Relaxed structures: Pm-3m HfIr3(100) on Pnma Ba3GeO(010)

4 cells of HfIr3(100) on 1 of Ba3GeO(010), with [001] along [001]; the film is strained by −3.4% and −4.4% in the plane and +3.2% along its normal. The learned potential PET-MAD placed the film on the substrate, for up to three pairs of terminations. DFT then relaxed up to 6 Å on each side of the interface, with the rest of the substrate held and the rest of the film rigid, and the same atoms of each slab alone.

The interface (30 Ba, 10 Ge, 12 Hf, 36 Ir and 10 O atoms), relaxed in r2SCAN+rVV10:
98
Lattice="7.5074 0 0 0 7.5859 0 0 0 51.84" pbc="T T F"
Ba 5.199 1.669 6.82
O 4.145 3.684 6.758
Ba 5.694 5.381 6.927
Ba 2.91 3.92 8.898
Ba 0.664 0.147 9.078
Ge 7.208 3.423 9.056
Ge 3.862 7.307 9.154
Ba 5.333 1.646 11.31
Ba 5.843 5.399 11.285
O 0.057 7.572 11.64
O 3.684 3.782 11.735
Ba 1.61 2.164 12.13
Ba 2.143 5.957 12.13
Ge 3.682 0.236 14.403
Ba 4.296 3.687 14.403
Ge 0.071 4.029 14.403
Ba 6.965 7.48 14.403
Ba 1.61 2.164 16.675
Ba 2.143 5.957 16.675
O 0 0 17.078
O 3.754 3.793 17.078
Ba 5.364 1.629 17.481
Ba 5.897 5.422 17.481
Ba 0.542 0.106 19.753
Ge 7.436 3.557 19.753
Ba 3.212 3.899 19.753
Ge 3.825 7.35 19.753
Ba 5.364 1.629 22.026
Ba 5.897 5.422 22.026
O 0 0 22.428
O 3.754 3.793 22.428
Ba 1.61 2.164 22.831
Ba 2.143 5.957 22.831
Ge 3.682 0.236 25.104
Ba 4.296 3.687 25.104
Ge 0.071 4.029 25.104
Ba 6.965 7.48 25.104
Ba 1.61 2.164 27.376
Ba 2.143 5.957 27.376
O 7.412 0.133 27.463
O 3.849 3.948 27.466
Ba 5.457 1.9 28.151
Ba 5.801 5.694 28.172
Ge 0.034 3.657 30.102
Ge 3.693 7.55 30.101
Ba 1.901 5.5 32.034
Ba 1.996 1.899 32.157
Ba 5.443 1.913 32.163
Ba 5.619 5.561 32.192
O 3.793 3.911 32.386
Ir 0.132 0.43 34.736
Ir 3.84 4.1 34.667
Ir 6.264 2.815 34.785
Ir 2.484 6.631 34.772
Ir 3.745 1.411 34.992
Ir 1.464 2.941 34.997
Ir 0.011 5.24 34.952
Ir 5.251 6.78 34.973
Hf 1.634 1.105 36.938
Hf 5.359 4.888 36.86
Hf 1.821 5.077 36.907
Hf 5.553 1.282 36.95
Ir 3.496 3.06 37.039
Ir 7.244 6.828 37.024
Ir 3.646 6.984 37.049
Ir 7.397 3.192 37.069
Ir 7.34 1.225 39.042
Ir 1.715 3.115 39.049
Ir 5.438 3.111 39.027
Ir 3.591 5.021 39.034
Ir 7.331 5.003 39.041
Ir 1.69 6.892 39.031
Ir 5.468 6.903 39.045
Ir 3.576 1.201 39.051
Hf 1.703 1.214 41.066
Hf 5.457 1.214 41.066
Ir 3.581 3.111 41.098
Ir 7.335 3.111 41.098
Hf 1.703 5.008 41.066
Hf 5.457 5.008 41.066
Ir 3.581 6.904 41.098
Ir 7.335 6.904 41.098
Ir 3.583 1.214 43.11
Ir 7.337 1.214 43.11
Ir 1.709 3.109 43.115
Ir 5.462 3.109 43.115
Ir 3.583 5.007 43.11
Ir 7.337 5.007 43.11
Ir 1.709 6.902 43.115
Ir 5.462 6.902 43.115
Hf 1.706 1.212 45.135
Hf 5.46 1.212 45.135
Ir 3.584 3.107 45.088
Ir 7.338 3.107 45.088
Hf 1.706 5.005 45.135
Hf 5.46 5.005 45.135
Ir 3.584 6.9 45.088
Ir 7.338 6.9 45.088

The strained slab of Pm-3m HfIr3(100) alone (12 Hf and 36 Ir atoms), relaxed in r2SCAN+rVV10:
48
Lattice="7.5074 0 0 0 7.5859 0 0 0 24" pbc="T T F"
Ir 0.014 0.481 6.831
Ir 6.145 2.881 6.836
Ir 3.768 4.274 6.831
Ir 2.392 6.674 6.836
Ir 3.728 1.459 6.989
Ir 1.42 2.921 6.991
Ir 7.482 5.252 6.989
Ir 5.173 6.714 6.991
Hf 1.616 1.062 8.892
Hf 5.57 1.266 8.894
Hf 5.37 4.855 8.892
Hf 1.817 5.059 8.894
Ir 3.478 3.002 9.069
Ir 7.405 3.175 9.075
Ir 7.232 6.795 9.069
Ir 3.651 6.968 9.075
Ir 7.333 1.202 11.039
Ir 5.432 3.076 11.039
Ir 3.579 4.995 11.039
Ir 1.678 6.869 11.039
Ir 3.572 1.167 11.062
Ir 1.715 3.082 11.068
Ir 7.326 4.96 11.062
Ir 5.468 6.875 11.068
Hf 1.698 1.184 13.084
Hf 5.451 1.184 13.084
Ir 3.575 3.08 13.116
Ir 7.329 3.08 13.116
Hf 1.698 4.977 13.084
Hf 5.451 4.977 13.084
Ir 3.575 6.873 13.116
Ir 7.329 6.873 13.116
Ir 3.578 1.183 15.127
Ir 7.331 1.183 15.127
Ir 1.703 3.078 15.133
Ir 5.456 3.078 15.133
Ir 3.578 4.976 15.127
Ir 7.331 4.976 15.127
Ir 1.703 6.871 15.133
Ir 5.456 6.871 15.133
Ir 3.578 3.076 17.106
Ir 7.332 3.076 17.106
Ir 3.578 6.869 17.106
Ir 7.332 6.869 17.106
Hf 1.7 1.182 17.152
Hf 5.454 1.182 17.152
Hf 1.7 4.975 17.152
Hf 5.454 4.975 17.152

The interface (30 Ba, 10 Ge, 12 Hf, 36 Ir and 10 O atoms), relaxed in r2SCAN+rVV10:
98
Lattice="7.5074 0 0 0 7.5859 0 0 0 51.84" pbc="T T F"
Ba 5.199 1.669 6.733
O 4.145 3.684 6.671
Ba 5.694 5.381 6.841
Ba 2.91 3.92 8.811
Ba 0.664 0.147 8.992
Ge 7.208 3.423 8.969
Ge 3.862 7.307 9.068
Ba 5.333 1.646 11.223
Ba 5.843 5.399 11.199
O 3.684 3.782 11.648
O 0.057 7.572 11.553
Ba 1.61 2.164 12.044
Ba 2.143 5.957 12.044
Ge 3.682 0.236 14.316
Ba 4.296 3.687 14.316
Ge 0.071 4.029 14.316
Ba 6.965 7.48 14.316
Ba 1.61 2.164 16.589
Ba 2.143 5.957 16.589
O 0 0 16.991
O 3.754 3.793 16.991
Ba 5.364 1.629 17.394
Ba 5.897 5.422 17.394
Ba 0.542 0.106 19.667
Ge 7.436 3.557 19.667
Ba 3.212 3.899 19.667
Ge 3.825 7.35 19.667
Ba 5.364 1.629 21.939
Ba 5.897 5.422 21.939
O 0 0 22.342
O 3.754 3.793 22.342
Ba 1.61 2.164 22.744
Ba 2.143 5.957 22.744
Ge 3.682 0.236 25.017
Ba 4.296 3.687 25.017
Ge 0.071 4.029 25.017
Ba 6.965 7.48 25.017
Ba 1.61 2.164 27.29
Ba 2.143 5.957 27.29
O 7.499 0.055 27.393
O 3.799 3.889 27.647
Ba 5.503 1.771 28.039
Ba 5.994 5.596 28.07
Ge 0.024 3.454 30.114
Ge 3.905 7.417 30.074
Ba 3.146 4.268 30.363
Ba 1.991 1.271 32.191
Ba 5.704 1.616 32.188
Ba 6.207 5.363 32.282
O 3.994 3.422 32.62
Hf 3.749 3.662 34.576
Ir 1.818 5.405 35.224
Ir 2.19 1.54 35.333
Hf 0.188 3.288 35.289
Ir 5.858 5.264 35.316
Hf 3.924 7.077 35.274
Hf 0.048 7.393 35.34
Ir 5.532 1.653 35.352
Ir 3.852 5.282 37.226
Ir 0.119 1.551 37.315
Ir 5.722 3.439 37.344
Ir 2.029 3.46 37.275
Ir 0.122 5.324 37.345
Ir 2.002 7.221 37.324
Ir 5.728 7.221 37.319
Ir 3.864 1.552 37.411
Hf 0.119 3.438 39.347
Ir 1.99 1.537 39.383
Ir 5.744 1.543 39.391
Hf 3.865 3.446 39.384
Ir 1.994 5.329 39.37
Ir 5.746 5.331 39.376
Hf 0.115 7.225 39.364
Hf 3.867 7.216 39.355
Ir 0.115 1.539 41.418
Ir 3.868 1.539 41.418
Ir 1.991 3.436 41.414
Ir 5.744 3.436 41.414
Ir 0.115 5.332 41.418
Ir 3.868 5.332 41.418
Ir 1.991 7.229 41.414
Ir 5.744 7.229 41.414
Ir 1.99 1.54 43.447
Ir 5.744 1.54 43.447
Hf 0.113 3.437 43.412
Hf 3.867 3.437 43.412
Ir 1.99 5.333 43.447
Ir 5.744 5.333 43.447
Hf 0.113 7.23 43.412
Hf 3.867 7.23 43.412
Ir 0.114 1.538 45.406
Ir 3.868 1.538 45.406
Ir 1.991 3.434 45.405
Ir 5.745 3.434 45.405
Ir 0.114 5.331 45.406
Ir 3.868 5.331 45.406
Ir 1.991 7.227 45.405
Ir 5.745 7.227 45.405

The strained slab of Pm-3m HfIr3(100) alone (12 Hf and 36 Ir atoms), relaxed in r2SCAN+rVV10:
48
Lattice="7.5074 0 0 0 7.5859 0 0 0 24" pbc="T T F"
Ir 1.995 1.638 6.938
Ir 5.75 1.636 6.938
Hf 0.117 3.535 6.941
Hf 3.873 3.533 6.941
Ir 1.996 5.429 6.938
Ir 5.749 5.431 6.938
Hf 0.12 7.326 6.941
Hf 3.871 7.328 6.941
Ir 0.119 1.637 8.955
Ir 3.872 1.637 8.954
Ir 1.996 3.534 8.964
Ir 5.749 3.534 8.963
Ir 0.119 5.43 8.955
Ir 3.872 5.43 8.955
Ir 1.996 7.327 8.963
Ir 5.749 7.327 8.963
Ir 1.996 1.638 11
Ir 5.749 1.638 11
Hf 0.119 3.534 11.007
Hf 3.872 3.534 11.006
Ir 1.996 5.431 11
Ir 5.749 5.431 11
Hf 0.119 7.327 11.007
Hf 3.872 7.327 11.007
Ir 0.119 1.638 13.044
Ir 3.873 1.638 13.044
Ir 1.995 3.534 13.041
Ir 5.749 3.534 13.041
Ir 0.119 5.43 13.044
Ir 3.873 5.43 13.044
Ir 1.995 7.327 13.041
Ir 5.749 7.327 13.041
Hf 0.118 3.535 15.039
Hf 3.872 3.535 15.039
Hf 0.118 7.328 15.039
Hf 3.872 7.328 15.039
Ir 1.995 1.638 15.073
Ir 5.749 1.638 15.073
Ir 1.995 5.431 15.073
Ir 5.749 5.431 15.073
Ir 0.119 1.637 17.033
Ir 3.873 1.637 17.033
Ir 1.995 3.532 17.031
Ir 5.749 3.532 17.031
Ir 0.119 5.43 17.033
Ir 3.873 5.43 17.033
Ir 1.995 7.325 17.031
Ir 5.749 7.325 17.031
